Relaxed surfaces of Ba3Ta4O12 (P4/mmm)

Miller indices refer to the conventional cell with roughly a = 4.0 Å, c = 16.2 Å. A slab's termination, or an adsorbate's site, needn't be the most stable one. Unless it was free, the lattice is the bulk crystal's, which may come from another functional.

A (001) slab with BaO2 beyond the crystal's formula (Ba10O38Ta12), relaxed in r2SCAN:
60
Lattice="5.7061 0 0 0 5.7061 0 0 0 40.4755" pbc="T T F"
Ba 2.853 0 7.907
O 0 0 8.069
O 2.853 2.853 8.069
Ta 0 0 9.886
Ta 2.853 2.853 9.886
O 1.459 1.394 10.097
O 4.247 1.394 10.097
O 1.459 4.312 10.097
O 4.247 4.312 10.097
Ba 0 2.853 12.014
O 0 0 12.15
Ba 2.853 0 12.077
O 2.853 2.853 12.15
O 1.425 1.428 14.15
O 4.281 1.428 14.15
O 1.425 4.278 14.15
O 4.281 4.278 14.15
Ta 0 0 14.162
Ta 2.853 2.853 14.162
O 0 0 16.163
O 2.853 2.853 16.163
Ba 2.853 0 16.307
Ba 0 2.853 16.303
O 1.427 1.427 18.155
O 4.28 1.427 18.155
O 1.427 4.28 18.155
O 4.28 4.28 18.155
Ta 0 0 18.349
Ta 2.853 2.853 18.349
O 0 0 20.238
O 2.853 2.853 20.238
Ta 0 0 22.127
Ta 2.853 2.853 22.127
O 1.427 1.427 22.321
O 4.28 1.427 22.321
O 1.427 4.28 22.321
O 4.28 4.28 22.321
Ba 2.853 0 24.169
Ba 0 2.853 24.173
O 0 0 24.313
O 2.853 2.853 24.313
Ta 0 0 26.314
O 1.425 1.428 26.326
O 4.281 1.428 26.326
Ta 2.853 2.853 26.314
O 1.425 4.278 26.326
O 4.281 4.278 26.326
O 0 0 28.326
O 2.853 2.853 28.326
Ba 2.853 0 28.399
Ba 0 2.853 28.461
O 1.459 1.394 30.378
O 4.247 1.394 30.378
O 1.459 4.312 30.378
O 4.247 4.312 30.378
Ta 0 0 30.59
Ta 2.853 2.853 30.59
O 0 0 32.407
O 2.853 2.853 32.407
Ba 2.853 0 32.569

A (001) slab with O2 beyond the crystal's formula (Ba6O26Ta8), relaxed in r2SCAN:
40
Lattice="5.7061 0 0 0 5.7061 0 0 0 32.0697" pbc="T T F"
Ba 0 2.853 7.843
O 0 0 8.033
O 2.853 2.853 8.033
Ta 0 0 9.857
Ta 2.853 2.853 9.857
O 1.388 1.465 10.017
O 4.318 1.465 10.017
O 1.388 4.241 10.017
O 4.318 4.241 10.017
O 0 0 12.045
Ba 2.853 0 12.041
O 2.853 2.853 12.045
Ba 0 2.853 12.075
O 1.429 1.424 13.973
O 4.277 1.424 13.973
O 1.429 4.282 13.973
O 4.277 4.282 13.973
Ta 0 0 14.132
Ta 2.853 2.853 14.132
O 0 0 16.035
O 2.853 2.853 16.035
Ta 0 0 17.938
Ta 2.853 2.853 17.938
O 1.424 1.429 18.097
O 4.282 1.429 18.097
O 1.424 4.277 18.097
O 4.282 4.277 18.097
O 0 0 20.025
Ba 2.853 0 19.995
Ba 0 2.853 20.029
O 2.853 2.853 20.025
O 1.465 1.388 22.053
O 4.241 1.388 22.053
O 1.465 4.318 22.053
O 4.241 4.318 22.053
Ta 0 0 22.213
Ta 2.853 2.853 22.213
O 0 0 24.036
O 2.853 2.853 24.036
Ba 2.853 0 24.227
